Relaxed structures from a DFT study of ZrCp(NMe2)3 adsorbed on Ru(0001), with a full layer of H in fcc hollows

They can include metastable forms and reference structures, such as a clean host or a free molecule. Learned potentials proposed many of the starting structures, and made any amorphous part.

A slab (C11H39N3Ru64Zr), relaxed in r2SCAN+rVV10 with the first 32 atoms held:
118
Lattice="10.788 0 0 -5.394 9.3427 0 0 0 31" pbc="T T F"
Ru 0 1.557 5
Ru 2.697 1.557 5
Ru 5.394 1.557 5
Ru 8.091 1.557 5
Ru -1.349 3.893 5
Ru 1.349 3.893 5
Ru 4.045 3.893 5
Ru 6.743 3.893 5
Ru -2.697 6.229 5
Ru 0 6.229 5
Ru 2.697 6.229 5
Ru 5.394 6.229 5
Ru -4.045 8.564 5
Ru -1.349 8.564 5
Ru 1.349 8.564 5
Ru 4.045 8.564 5
Ru 1.349 0.779 7.126
Ru 4.045 0.779 7.126
Ru 6.743 0.779 7.126
Ru 9.44 0.779 7.126
Ru 0 3.114 7.126
Ru 2.697 3.114 7.126
Ru 5.394 3.114 7.126
Ru 8.091 3.114 7.126
Ru -1.349 5.45 7.126
Ru 1.349 5.45 7.126
Ru 4.045 5.45 7.126
Ru 6.743 5.45 7.126
Ru -2.697 7.786 7.126
Ru 0 7.786 7.126
Ru 2.697 7.786 7.126
Ru 5.394 7.786 7.126
Ru 0.005 1.555 9.231
Ru 2.703 1.554 9.236
Ru 5.399 1.555 9.228
Ru 8.094 1.554 9.236
Ru -1.344 3.889 9.23
Ru 1.355 3.89 9.23
Ru 4.05 3.889 9.231
Ru 6.748 3.889 9.231
Ru -2.691 6.226 9.23
Ru 0.005 6.225 9.232
Ru 2.702 6.226 9.23
Ru 5.399 6.225 9.231
Ru -4.04 8.561 9.233
Ru -1.342 8.563 9.235
Ru 1.352 8.563 9.235
Ru 4.051 8.562 9.233
Ru 1.354 0.775 11.336
Ru 4.058 0.773 11.345
Ru 6.747 0.774 11.345
Ru 9.45 0.774 11.336
Ru 0.008 3.109 11.336
Ru 2.705 3.112 11.338
Ru 5.402 3.107 11.334
Ru 8.099 3.112 11.338
Ru -1.341 5.445 11.336
Ru 1.356 5.444 11.336
Ru 4.052 5.447 11.336
Ru 6.751 5.447 11.336
Ru -2.689 7.778 11.336
Ru 0.008 7.784 11.341
Ru 2.705 7.778 11.335
Ru 5.402 7.782 11.337
H -2.674 9.341 12.348
H 2.694 9.342 12.349
H -1.338 2.345 12.366
H 1.359 2.345 12.368
H 4.049 2.333 12.372
H 6.758 2.333 12.372
H -2.686 4.667 12.376
H 0.011 4.665 12.373
H 2.707 4.667 12.376
H 5.405 4.668 12.363
H -1.325 6.994 12.367
H 1.346 6.994 12.367
H 4.064 6.997 12.374
H 6.744 6.997 12.374
H 0.009 9.319 12.388
H 5.403 9.323 12.373
H 1.719 0.699 14.221
H 9.123 0.706 14.221
H -2.416 8.035 14.22
H 2.477 8.041 14.231
H 4.084 3.739 14.412
H 6.758 3.741 14.415
H 2.351 2.17 14.967
H 8.489 2.18 14.958
C 2.277 1.089 15.087
C 8.566 1.1 15.085
N 3.58 0.474 15.193
N 7.264 0.483 15.197
H -0.987 7.87 15.245
C -1.953 8.374 15.161
C 2.012 8.382 15.17
C 4.714 3.587 15.277
C 6.126 3.588 15.278
H 1.047 7.876 15.254
Zr 5.422 1.196 15.901
H 1.657 0.875 15.974
H 9.187 0.894 15.973
H -2.59 8.011 15.983
H 2.648 8.022 15.994
C 4.276 3.339 16.601
C 6.563 3.342 16.603
H 3.249 3.263 16.928
H 7.589 3.267 16.932
C 5.418 3.194 17.422
N 5.426 0.111 17.664
H 3.336 0.085 17.864
H 7.516 0.109 17.867
H 5.418 2.992 18.483
C -1.159 9.284 18.467
C 1.223 9.295 18.468
H -1.204 8.276 18.905
H 1.279 8.287 18.904
H 4.199 0.656 19.307
H 6.644 0.666 19.31

A slab (C11H39N3Ru64Zr), relaxed in r2SCAN+rVV10 with the first 32 atoms held:
118
Lattice="10.788 0 0 -5.394 9.3427 0 0 0 31" pbc="T T F"
Ru 0 1.557 5
Ru 2.697 1.557 5
Ru 5.394 1.557 5
Ru 8.091 1.557 5
Ru -1.349 3.893 5
Ru 1.349 3.893 5
Ru 4.045 3.893 5
Ru 6.743 3.893 5
Ru -2.697 6.229 5
Ru 0 6.229 5
Ru 2.697 6.229 5
Ru 5.394 6.229 5
Ru -4.045 8.564 5
Ru -1.349 8.564 5
Ru 1.349 8.564 5
Ru 4.045 8.564 5
Ru 1.349 0.779 7.126
Ru 4.045 0.779 7.126
Ru 6.743 0.779 7.126
Ru 9.44 0.779 7.126
Ru 0 3.114 7.126
Ru 2.697 3.114 7.126
Ru 5.394 3.114 7.126
Ru 8.091 3.114 7.126
Ru -1.349 5.45 7.126
Ru 1.349 5.45 7.126
Ru 4.045 5.45 7.126
Ru 6.743 5.45 7.126
Ru -2.697 7.786 7.126
Ru 0 7.786 7.126
Ru 2.697 7.786 7.126
Ru 5.394 7.786 7.126
Ru 0.005 1.556 9.233
Ru 2.702 1.554 9.232
Ru 5.4 1.556 9.234
Ru 8.096 1.555 9.233
Ru -1.345 3.89 9.238
Ru 1.353 3.891 9.23
Ru 4.05 3.891 9.229
Ru 6.748 3.89 9.231
Ru -2.69 6.225 9.229
Ru 0.004 6.226 9.234
Ru 2.702 6.226 9.229
Ru 5.399 6.226 9.233
Ru -4.042 8.561 9.23
Ru -1.343 8.562 9.232
Ru 1.353 8.562 9.233
Ru 4.051 8.562 9.23
Ru 1.357 0.774 11.336
Ru 4.053 0.772 11.337
Ru 6.748 0.778 11.342
Ru 9.446 0.776 11.335
Ru 0.008 3.11 11.338
Ru 2.704 3.113 11.334
Ru 5.404 3.111 11.334
Ru 8.098 3.11 11.345
Ru -1.343 5.448 11.341
Ru 1.358 5.445 11.336
Ru 4.05 5.449 11.336
Ru 6.751 5.445 11.337
Ru -2.689 7.78 11.337
Ru 0.007 7.782 11.339
Ru 2.706 7.78 11.333
Ru 5.402 7.782 11.337
H 4.042 2.339 12.35
H 0.015 0.003 12.369
H 1.392 2.314 12.361
H 6.75 2.325 12.381
H 9.425 2.317 12.369
H 0.013 4.688 12.364
H 2.705 4.659 12.38
H 5.405 4.688 12.361
H 8.095 4.66 12.377
H -4.036 7 12.375
H -1.337 7.008 12.38
H 1.357 6.999 12.369
H 4.056 7.002 12.375
H -2.698 9.332 12.372
H 0.022 9.329 12.371
H 2.707 9.337 12.364
H 0.101 3.058 14.054
H 4.267 1.027 14.231
H 5.077 3.291 14.182
H 4.235 8.904 14.386
H 1.662 8.202 14.528
H -1.582 4.743 14.575
H 0.054 1.478 14.84
C -0.12 2.541 15.005
C 4.724 0.891 15.224
C 5.494 3.137 15.188
H 6.355 3.807 15.277
C 3.652 8.827 15.292
H -0.398 9.184 15.323
N 5.867 1.752 15.399
N -1.465 2.811 15.443
C 2.295 8.449 15.368
C -1.648 4.248 15.557
H 0.625 2.914 15.729
H 4.734 3.472 15.912
H 3.936 1.117 15.961
H 8.176 4.497 16.004
Zr 7.789 1.556 16.15
H -0.868 4.693 16.195
C 4.107 9.096 16.607
C 1.907 8.482 16.729
H 10.495 0.075 16.882
H 0.923 8.261 17.117
C 3.029 8.877 17.497
N 7.451 2.535 17.943
H 5.375 2.27 18.026
H -1.287 2.885 18.232
H 3.053 9.002 18.569
C 6.205 2.554 18.674
C 8.562 2.912 18.79
H 5.995 3.556 19.079
H 8.436 3.933 19.182
H 6.22 1.862 19.532
H 8.664 2.244 19.662

A slab (C11H39N3Ru64Zr), relaxed in r2SCAN+rVV10 with the first 32 atoms held:
118
Lattice="10.788 0 0 -5.394 9.3427 0 0 0 31" pbc="T T F"
Ru 0 1.557 5
Ru 2.697 1.557 5
Ru 5.394 1.557 5
Ru 8.091 1.557 5
Ru -1.349 3.893 5
Ru 1.349 3.893 5
Ru 4.045 3.893 5
Ru 6.743 3.893 5
Ru -2.697 6.229 5
Ru 0 6.229 5
Ru 2.697 6.229 5
Ru 5.394 6.229 5
Ru -4.045 8.564 5
Ru -1.349 8.564 5
Ru 1.349 8.564 5
Ru 4.045 8.564 5
Ru 1.349 0.779 7.126
Ru 4.045 0.779 7.126
Ru 6.743 0.779 7.126
Ru 9.44 0.779 7.126
Ru 0 3.114 7.126
Ru 2.697 3.114 7.126
Ru 5.394 3.114 7.126
Ru 8.091 3.114 7.126
Ru -1.349 5.45 7.126
Ru 1.349 5.45 7.126
Ru 4.045 5.45 7.126
Ru 6.743 5.45 7.126
Ru -2.697 7.786 7.126
Ru 0 7.786 7.126
Ru 2.697 7.786 7.126
Ru 5.394 7.786 7.126
Ru 0.005 1.553 9.229
Ru 2.701 1.554 9.237
Ru 5.399 1.554 9.231
Ru 8.096 1.555 9.233
Ru -1.343 3.889 9.231
Ru 1.355 3.889 9.228
Ru 4.051 3.891 9.231
Ru 6.748 3.89 9.23
Ru -2.692 6.226 9.232
Ru 0.005 6.226 9.232
Ru 2.703 6.225 9.233
Ru 5.4 6.227 9.236
Ru -4.04 8.563 9.232
Ru -1.344 8.563 9.231
Ru 1.354 8.562 9.231
Ru 4.051 8.561 9.235
Ru 1.354 0.77 11.342
Ru 4.056 0.774 11.337
Ru 6.749 0.774 11.339
Ru 9.451 0.772 11.34
Ru 0.011 3.112 11.332
Ru 2.704 3.115 11.338
Ru 5.403 3.112 11.335
Ru 8.097 3.113 11.336
Ru -1.342 5.443 11.337
Ru 1.357 5.442 11.336
Ru 4.054 5.443 11.338
Ru 6.753 5.446 11.34
Ru -2.691 7.781 11.334
Ru 0.008 7.783 11.335
Ru 2.705 7.783 11.335
Ru 5.402 7.784 11.344
H 2.692 0 12.358
H 8.103 0.016 12.365
H -1.333 2.336 12.356
H 1.368 2.327 12.366
H 4.056 2.347 12.361
H 6.752 2.326 12.376
H -2.684 4.667 12.38
H 0.011 4.664 12.373
H 2.703 4.67 12.382
H 5.41 4.662 12.374
H -4.04 6.997 12.377
H -1.325 6.992 12.361
H 1.329 6.986 12.359
H 4.077 6.999 12.358
H 0.022 9.328 12.38
H 5.395 9.337 12.389
H 2.701 7.458 14.081
H 3.696 1.016 14.229
H -2.147 8.026 14.228
H 8.764 1.664 14.469
H 0.401 2.787 14.462
H 4.647 6.012 14.477
H 2.517 8.958 14.993
H 2.651 2.14 15.106
C 2.882 7.935 15.06
C 3.124 1.159 15.159
C -2.606 8.155 15.219
N 2.151 0.11 15.342
C 9.381 1.838 15.339
C -0.129 2.434 15.336
H -3.322 7.338 15.349
N 4.276 7.878 15.419
C 4.703 6.49 15.468
H 5.728 6.396 15.833
H 2.257 7.386 15.784
H 3.862 1.171 15.978
H -1.81 8.02 15.969
Zr 0.219 0.002 16.105
H 4.062 5.906 16.146
C 9.057 1.502 16.677
C 0.342 2.469 16.671
H 8.15 1.018 17.009
H 1.297 2.851 17
C -0.651 1.897 17.502
N -4.674 8.425 17.892
H -2.712 9.157 17.992
H 4.193 7.627 18.173
H -0.59 1.772 18.572
C -3.465 8.697 18.635
C 5.107 7.822 18.738
H -3.037 7.773 19.052
H 5.457 6.865 19.153
H 1.748 0.033 19.485
H 4.847 8.466 19.596

A slab (C11H39N3Ru64Zr), relaxed in r2SCAN+rVV10 with the first 32 atoms held:
118
Lattice="10.788 0 0 -5.394 9.3427 0 0 0 31" pbc="T T F"
Ru 0 1.557 5
Ru 2.697 1.557 5
Ru 5.394 1.557 5
Ru 8.091 1.557 5
Ru -1.349 3.893 5
Ru 1.349 3.893 5
Ru 4.045 3.893 5
Ru 6.743 3.893 5
Ru -2.697 6.229 5
Ru 0 6.229 5
Ru 2.697 6.229 5
Ru 5.394 6.229 5
Ru -4.045 8.564 5
Ru -1.349 8.564 5
Ru 1.349 8.564 5
Ru 4.045 8.564 5
Ru 1.349 0.779 7.126
Ru 4.045 0.779 7.126
Ru 6.743 0.779 7.126
Ru 9.44 0.779 7.126
Ru 0 3.114 7.126
Ru 2.697 3.114 7.126
Ru 5.394 3.114 7.126
Ru 8.091 3.114 7.126
Ru -1.349 5.45 7.126
Ru 1.349 5.45 7.126
Ru 4.045 5.45 7.126
Ru 6.743 5.45 7.126
Ru -2.697 7.786 7.126
Ru 0 7.786 7.126
Ru 2.697 7.786 7.126
Ru 5.394 7.786 7.126
Ru 0.005 1.555 9.23
Ru 2.702 1.555 9.232
Ru 5.399 1.554 9.231
Ru 8.096 1.555 9.234
Ru -1.344 3.89 9.231
Ru 1.353 3.89 9.232
Ru 4.05 3.891 9.23
Ru 6.747 3.89 9.232
Ru -2.693 6.226 9.233
Ru 0.005 6.226 9.233
Ru 2.702 6.226 9.233
Ru 5.398 6.226 9.234
Ru -4.041 8.561 9.233
Ru -1.344 8.562 9.232
Ru 1.354 8.563 9.232
Ru 4.05 8.562 9.232
Ru 1.355 0.771 11.334
Ru 4.054 0.774 11.339
Ru 6.75 0.774 11.337
Ru 9.448 0.772 11.34
Ru 0.005 3.112 11.335
Ru 2.708 3.112 11.335
Ru 5.4 3.111 11.336
Ru 8.101 3.112 11.338
Ru -1.341 5.444 11.338
Ru 1.357 5.445 11.339
Ru 4.051 5.446 11.339
Ru 6.75 5.444 11.337
Ru -2.689 7.784 11.337
Ru 0.007 7.782 11.336
Ru 2.708 7.781 11.334
Ru 5.401 7.784 11.34
H 1.362 2.336 12.348
H 2.707 0.004 12.373
H 8.114 0.004 12.365
H -1.339 2.326 12.375
H 4.056 2.328 12.377
H 6.748 2.338 12.363
H -2.685 4.667 12.38
H 0.011 4.667 12.376
H 2.705 4.666 12.38
H 5.398 4.659 12.368
H -4.044 7.007 12.356
H -1.327 6.996 12.369
H 1.352 6.994 12.366
H 4.057 7 12.378
H -5.383 9.333 12.372
H 0.005 9.335 12.377
H 6.105 5.887 14.301
H -2.83 7.5 14.274
H 1.71 8.523 14.258
H 0.398 1.038 14.376
H 7.444 1.591 14.39
H 1.898 1.89 14.736
H 0.35 2.768 14.694
C 0.833 1.83 15.01
H 2.743 7.44 15.188
C 2.259 8.423 15.206
C 7.982 1.436 15.338
H 4.69 6.203 15.302
C 5.777 6.319 15.258
C -3.192 7.854 15.253
N 8.619 0.14 15.369
H 8.719 2.238 15.436
N 6.163 7.706 15.368
H -2.893 8.901 15.352
H -2.655 7.268 16.019
H 1.504 8.419 16.012
H 7.24 1.55 16.148
H 6.222 5.7 16.057
N 0.635 1.546 16.417
Zr 5.011 9.124 16.392
H 2.284 2.666 17.096
H 0.749 3.543 17.073
C 1.203 2.559 17.266
H 3.552 6.684 17.748
C 4.067 7.56 18.116
H 1.047 2.314 18.316
H 6.174 6.855 18.301
H 2.436 9.072 18.259
C 5.449 7.648 18.414
C 3.477 8.818 18.391
C 9.889 0.343 18.837
C -5.073 8.962 18.85
H 1.288 0.008 19.133
H 9.761 1.38 19.106

A slab (C11H39N3Ru64Zr), relaxed in r2SCAN+rVV10 with the first 32 atoms held:
118
Lattice="10.788 0 0 -5.394 9.3427 0 0 0 31" pbc="T T F"
Ru 0 1.557 5
Ru 2.697 1.557 5
Ru 5.394 1.557 5
Ru 8.091 1.557 5
Ru -1.349 3.893 5
Ru 1.349 3.893 5
Ru 4.045 3.893 5
Ru 6.743 3.893 5
Ru -2.697 6.229 5
Ru 0 6.229 5
Ru 2.697 6.229 5
Ru 5.394 6.229 5
Ru -4.045 8.564 5
Ru -1.349 8.564 5
Ru 1.349 8.564 5
Ru 4.045 8.564 5
Ru 1.349 0.779 7.126
Ru 4.045 0.779 7.126
Ru 6.743 0.779 7.126
Ru 9.44 0.779 7.126
Ru 0 3.114 7.126
Ru 2.697 3.114 7.126
Ru 5.394 3.114 7.126
Ru 8.091 3.114 7.126
Ru -1.349 5.45 7.126
Ru 1.349 5.45 7.126
Ru 4.045 5.45 7.126
Ru 6.743 5.45 7.126
Ru -2.697 7.786 7.126
Ru 0 7.786 7.126
Ru 2.697 7.786 7.126
Ru 5.394 7.786 7.126
Ru 0.005 1.553 9.226
Ru 2.702 1.553 9.23
Ru 5.401 1.553 9.231
Ru 8.094 1.554 9.235
Ru -1.345 3.891 9.236
Ru 1.355 3.892 9.227
Ru 4.05 3.888 9.237
Ru 6.748 3.889 9.233
Ru -2.691 6.227 9.236
Ru 0.004 6.228 9.234
Ru 2.703 6.226 9.231
Ru 5.396 6.227 9.239
Ru -4.039 8.563 9.233
Ru -1.342 8.56 9.23
Ru 1.352 8.562 9.235
Ru 4.051 8.561 9.23
Ru 1.355 0.798 11.319
Ru 4.042 0.78 11.34
Ru 6.745 0.774 11.341
Ru 9.468 0.782 11.337
Ru 0.031 3.098 11.309
Ru 2.681 3.099 11.312
Ru 5.406 3.112 11.339
Ru 8.096 3.118 11.341
Ru -1.347 5.444 11.34
Ru 1.36 5.428 11.34
Ru 4.053 5.444 11.341
Ru 6.752 5.441 11.335
Ru -2.687 7.778 11.335
Ru 0.007 7.784 11.343
Ru 2.706 7.777 11.338
Ru 5.401 7.782 11.339
H 2.706 9.335 12.347
H 0.023 0.02 12.393
H 2.695 0.032 12.372
H -1.317 2.334 12.36
H 4.049 2.325 12.355
H 6.758 2.324 12.384
H -2.68 4.661 12.395
H 0.021 4.656 12.355
H 2.691 4.652 12.38
H 5.392 4.654 12.377
H -4.041 7.009 12.356
H -1.329 7 12.38
H 1.362 6.999 12.373
H 4.054 7.002 12.38
H 0.006 9.34 12.383
H 0.976 1.884 13.732
H -2.906 7.617 14.211
H 8.519 1.407 14.26
H 6.059 5.964 14.285
H 3.178 8.093 14.413
H 2.891 3.124 14.47
H 0.859 4.138 14.506
H 3.091 1.379 14.583
H -0.654 3.251 14.716
N 1.085 2.042 14.753
C 2.538 2.227 14.987
C 0.382 3.314 15.044
C 8.643 0.834 15.17
C -3.188 7.844 15.246
H 4.628 6.297 15.262
C 5.716 6.346 15.253
C 3.258 8.768 15.254
H -2.855 8.879 15.445
N 6.169 7.701 15.464
H -2.606 7.203 15.923
Zr 0.184 0.21 15.951
H 6.109 5.68 16.035
H 2.719 2.317 16.059
H 0.425 3.516 16.116
C 8.803 1.351 16.482
C 3.438 8.414 16.612
H 8.822 2.398 16.749
H 3.51 7.41 17.004
C 8.914 0.262 17.375
N 1.2 0.608 17.702
H -3.108 8.155 17.843
H 0.16 2.412 18.031
H 9.057 0.325 18.443
C -3.295 9.064 18.412
C 0.893 1.765 18.517
H 3.066 0.206 18.609
H 1.792 2.37 18.706
H -3.715 8.771 19.386
H 0.484 1.476 19.498

A slab (C11H39N3Ru64Zr), relaxed in rev-vdW-DF2 with the first 32 atoms held:
118
Lattice="10.8452 0 0 -5.4226 9.3922 0 0 0 31.1643" pbc="T T F"
Ru 0 1.565 5.027
Ru 2.711 1.565 5.027
Ru 5.423 1.565 5.027
Ru 8.134 1.565 5.027
Ru -1.356 3.914 5.027
Ru 1.356 3.914 5.027
Ru 4.066 3.914 5.027
Ru 6.779 3.914 5.027
Ru -2.711 6.262 5.027
Ru 0 6.262 5.027
Ru 2.711 6.262 5.027
Ru 5.423 6.262 5.027
Ru -4.066 8.609 5.027
Ru -1.356 8.609 5.027
Ru 1.356 8.609 5.027
Ru 4.066 8.609 5.027
Ru 1.356 0.783 7.164
Ru 4.066 0.783 7.164
Ru 6.779 0.783 7.164
Ru 9.49 0.783 7.164
Ru 0 3.131 7.164
Ru 2.711 3.131 7.164
Ru 5.423 3.131 7.164
Ru 8.134 3.131 7.164
Ru -1.356 5.479 7.164
Ru 1.356 5.479 7.164
Ru 4.066 5.479 7.164
Ru 6.779 5.479 7.164
Ru -2.711 7.827 7.164
Ru 0 7.827 7.164
Ru 2.711 7.827 7.164
Ru 5.423 7.827 7.164
Ru 0.005 1.563 9.28
Ru 2.717 1.563 9.283
Ru 5.427 1.564 9.275
Ru 8.137 1.562 9.283
Ru -1.351 3.911 9.279
Ru 1.361 3.911 9.279
Ru 4.072 3.91 9.279
Ru 6.783 3.911 9.28
Ru -2.706 6.26 9.279
Ru 0.005 6.259 9.281
Ru 2.716 6.26 9.279
Ru 5.427 6.259 9.28
Ru -4.062 8.607 9.282
Ru -1.35 8.608 9.282
Ru 1.36 8.608 9.282
Ru 4.072 8.608 9.282
Ru 1.361 0.781 11.396
Ru 4.078 0.779 11.4
Ru 6.781 0.78 11.399
Ru 9.499 0.78 11.395
Ru 0.007 3.127 11.395
Ru 2.719 3.129 11.396
Ru 5.43 3.125 11.392
Ru 8.14 3.129 11.396
Ru -1.349 5.475 11.396
Ru 1.363 5.475 11.396
Ru 4.073 5.477 11.395
Ru 6.785 5.477 11.395
Ru -2.704 7.821 11.396
Ru 0.007 7.826 11.399
Ru 2.717 7.821 11.395
Ru 5.429 7.824 11.396
H 2.734 0 12.42
H 4.072 2.343 12.442
H 6.791 2.344 12.442
H -1.346 2.356 12.435
H 1.365 2.357 12.437
H -2.703 4.691 12.444
H 0.01 4.691 12.442
H 2.72 4.692 12.443
H 5.431 4.694 12.431
H -4.064 7.037 12.443
H -1.337 7.036 12.438
H 1.357 7.036 12.439
H 4.08 7.038 12.444
H 2.707 9.391 12.42
H 5.429 9.378 12.443
H 0.008 9.379 12.454
H 1.75 0.747 14.301
H 9.032 0.851 14.322
H -2.365 8.133 14.36
H 2.363 8.197 14.401
H 3.993 3.78 14.521
H 6.679 3.824 14.522
H 8.429 2.318 15.128
C 2.238 1.119 15.226
C 8.521 1.229 15.232
H 2.286 2.213 15.155
C -1.974 8.472 15.341
N 3.551 0.531 15.402
N 7.23 0.594 15.415
C 4.629 3.665 15.397
C 6.046 3.688 15.397
C 1.968 8.539 15.379
H -0.998 7.986 15.493
H 1.014 8.017 15.552
H 1.558 0.848 16.064
H 9.202 1.012 16.083
Zr 5.377 1.306 16.108
H -2.665 8.083 16.119
H 2.68 8.193 16.157
C 4.194 3.455 16.733
C 6.488 3.493 16.734
H 3.161 3.376 17.066
H 7.522 3.448 17.067
C 5.342 3.353 17.561
N 5.388 0.259 17.908
H 3.289 0.174 18.091
H 7.488 0.274 18.109
H 5.345 3.187 18.636
C 4.194 0.061 18.706
C 6.585 0.115 18.715
H -1.246 8.44 19.155
H 1.224 8.495 19.163
H 4.13 0.785 19.547
H 6.606 0.839 19.559

A slab (C11H39N3Ru64Zr), relaxed in vdW-DF2 with the first 32 atoms held:
118
Lattice="11.1785 0 0 -5.5893 9.6809 0 0 0 32.1222" pbc="T T F"
Ru 0 1.613 5.181
Ru 2.795 1.613 5.181
Ru 5.589 1.613 5.181
Ru 8.384 1.613 5.181
Ru -1.398 4.034 5.181
Ru 1.398 4.034 5.181
Ru 4.191 4.034 5.181
Ru 6.987 4.034 5.181
Ru -2.795 6.455 5.181
Ru 0 6.455 5.181
Ru 2.795 6.455 5.181
Ru 5.589 6.455 5.181
Ru -4.191 8.874 5.181
Ru -1.398 8.874 5.181
Ru 1.398 8.874 5.181
Ru 4.191 8.874 5.181
Ru 1.398 0.807 7.384
Ru 4.191 0.807 7.384
Ru 6.987 0.807 7.384
Ru 9.782 0.807 7.384
Ru 0 3.227 7.384
Ru 2.795 3.227 7.384
Ru 5.589 3.227 7.384
Ru 8.384 3.227 7.384
Ru -1.398 5.647 7.384
Ru 1.398 5.647 7.384
Ru 4.191 5.647 7.384
Ru 6.987 5.647 7.384
Ru -2.795 8.068 7.384
Ru 0 8.068 7.384
Ru 2.795 8.068 7.384
Ru 5.589 8.068 7.384
Ru 0.006 1.611 9.566
Ru 2.801 1.611 9.567
Ru 5.595 1.611 9.561
Ru 8.389 1.611 9.567
Ru -1.392 4.031 9.566
Ru 1.403 4.031 9.566
Ru 4.197 4.031 9.565
Ru 6.993 4.031 9.565
Ru -2.788 6.451 9.565
Ru 0.005 6.451 9.567
Ru 2.8 6.451 9.565
Ru 5.595 6.451 9.566
Ru -4.186 8.871 9.567
Ru -1.391 8.871 9.566
Ru 1.402 8.872 9.567
Ru 4.198 8.871 9.567
Ru 1.401 0.805 11.745
Ru 4.204 0.803 11.745
Ru 6.989 0.804 11.749
Ru 9.791 0.804 11.745
Ru 0.007 3.222 11.748
Ru 2.802 3.225 11.747
Ru 5.596 3.221 11.741
Ru 8.39 3.225 11.748
Ru -1.392 5.644 11.748
Ru 1.405 5.643 11.748
Ru 4.197 5.646 11.747
Ru 6.995 5.645 11.747
Ru -2.787 8.061 11.746
Ru 2.801 8.061 11.745
Ru 5.596 8.064 11.749
Ru 0.007 8.066 11.751
H 2.791 9.678 12.75
H -1.393 2.425 12.769
H 1.405 2.423 12.77
H 4.196 2.418 12.769
H 6.997 2.418 12.771
H -2.789 4.834 12.774
H 0.007 4.837 12.771
H 2.803 4.835 12.776
H 5.596 4.837 12.761
H -4.187 7.257 12.774
H -1.387 7.258 12.773
H 1.398 7.256 12.771
H 4.202 7.257 12.774
H -5.58 9.672 12.774
H -2.781 9.676 12.751
H 0.006 9.673 12.781
H 9.298 0.735 14.821
H 2.195 0.858 14.86
H 7.184 3.788 15.041
H 4.502 3.853 15.018
H 2.393 8.378 14.958
H -2.152 8.451 15.054
H 2.741 2.312 15.703
C 8.895 1.075 15.785
C 2.63 1.233 15.796
H 8.853 2.163 15.763
C 6.544 3.732 15.909
C 5.124 3.766 15.896
N 7.57 0.491 16.045
C 2.071 8.701 15.958
N 3.919 0.582 16.084
C -1.847 8.797 16.052
H 1.108 8.23 16.166
H -0.925 8.279 16.32
H 9.62 0.77 16.559
H 1.897 1.025 16.594
H 2.799 8.307 16.684
Zr 5.77 1.351 16.781
H -2.624 8.479 16.765
C 4.669 3.67 17.244
C 6.97 3.614 17.264
H 7.993 3.567 17.608
H 3.64 3.671 17.57
C 5.811 3.58 18.09
N 5.77 0.352 18.648
H 7.875 0.224 18.82
H 3.667 0.359 18.882
H 5.8 3.508 19.167
C 6.985 0.126 19.443
C 4.568 0.2 19.478
H 1.396 8.798 19.884
H -1.074 8.873 19.916
H 7.068 0.843 20.277
H 4.557 0.917 20.317

A slab (C11H39N3Ru64Zr), relaxed in rev-vdW-DF2 with the first 32 atoms held:
118
Lattice="10.8452 0 0 -5.4226 9.3922 0 0 0 31.1643" pbc="T T F"
Ru 0 1.565 5.027
Ru 2.711 1.565 5.027
Ru 5.423 1.565 5.027
Ru 8.134 1.565 5.027
Ru -1.356 3.914 5.027
Ru 1.356 3.914 5.027
Ru 4.066 3.914 5.027
Ru 6.779 3.914 5.027
Ru -2.711 6.262 5.027
Ru 0 6.262 5.027
Ru 2.711 6.262 5.027
Ru 5.423 6.262 5.027
Ru -4.066 8.609 5.027
Ru -1.356 8.609 5.027
Ru 1.356 8.609 5.027
Ru 4.066 8.609 5.027
Ru 1.356 0.783 7.164
Ru 4.066 0.783 7.164
Ru 6.779 0.783 7.164
Ru 9.49 0.783 7.164
Ru 0 3.131 7.164
Ru 2.711 3.131 7.164
Ru 5.423 3.131 7.164
Ru 8.134 3.131 7.164
Ru -1.356 5.479 7.164
Ru 1.356 5.479 7.164
Ru 4.066 5.479 7.164
Ru 6.779 5.479 7.164
Ru -2.711 7.827 7.164
Ru 0 7.827 7.164
Ru 2.711 7.827 7.164
Ru 5.423 7.827 7.164
Ru 0.006 1.561 9.275
Ru 2.716 1.562 9.279
Ru 5.429 1.562 9.28
Ru 8.137 1.563 9.283
Ru -1.352 3.912 9.283
Ru 1.362 3.912 9.276
Ru 4.072 3.909 9.285
Ru 6.784 3.91 9.282
Ru -2.705 6.26 9.284
Ru 0.004 6.261 9.282
Ru 2.717 6.259 9.279
Ru 5.425 6.26 9.287
Ru -4.061 8.608 9.281
Ru -1.349 8.606 9.279
Ru 1.36 8.607 9.283
Ru 4.072 8.607 9.279
Ru 1.361 0.804 11.381
Ru 4.063 0.785 11.398
Ru 6.78 0.779 11.399
Ru 9.516 0.786 11.395
Ru 0.03 3.114 11.369
Ru 2.695 3.116 11.371
Ru 5.434 3.13 11.398
Ru 8.138 3.134 11.4
Ru -1.354 5.474 11.399
Ru 1.366 5.459 11.398
Ru 4.074 5.474 11.4
Ru 6.786 5.471 11.394
Ru -2.702 7.821 11.394
Ru 0.007 7.826 11.402
Ru 2.719 7.82 11.397
Ru 5.429 7.824 11.397
H 2.708 0.033 12.439
H -1.323 2.348 12.43
H 4.068 2.338 12.423
H 0.02 4.679 12.423
H 2.705 4.676 12.446
H 5.422 4.683 12.447
H -4.061 7.047 12.425
H -1.339 7.038 12.448
H 1.369 7.038 12.441
H 4.075 7.04 12.448
H 0.004 9.39 12.449
H 2.721 9.385 12.419
H 0.024 0.02 12.461
H 6.793 2.338 12.452
H -2.696 4.688 12.461
H 1.012 1.941 13.819
H -2.868 7.723 14.281
H 8.617 1.426 14.355
H 6.147 6.06 14.376
H 3.275 8.151 14.515
H 2.926 3.216 14.554
H 0.883 4.217 14.589
H 3.144 1.462 14.676
N 1.122 2.112 14.85
H -0.636 3.312 14.79
C 2.579 2.312 15.081
C 0.404 3.384 15.13
C 8.75 0.854 15.273
C -3.136 7.955 15.327
H 4.744 6.361 15.426
C 5.837 6.433 15.368
C 3.353 8.833 15.361
H -2.809 9.003 15.512
N 6.279 7.799 15.572
H -2.531 7.32 16.003
Zr 0.243 0.261 16.061
H 6.28 5.762 16.132
H 2.766 2.41 16.159
H 0.435 3.596 16.209
C 8.907 1.378 16.588
C 3.54 8.483 16.725
H 8.915 2.433 16.855
H 3.62 7.474 17.123
C 9.033 0.288 17.487
N 1.262 0.674 17.816
H -3.048 8.272 17.95
H 0.216 2.489 18.135
C -3.247 9.185 18.525
H 9.172 0.355 18.564
C 0.946 1.833 18.631
H 3.145 0.292 18.724
H 1.852 2.44 18.833
H -3.665 8.883 19.507
H 0.524 1.54 19.615
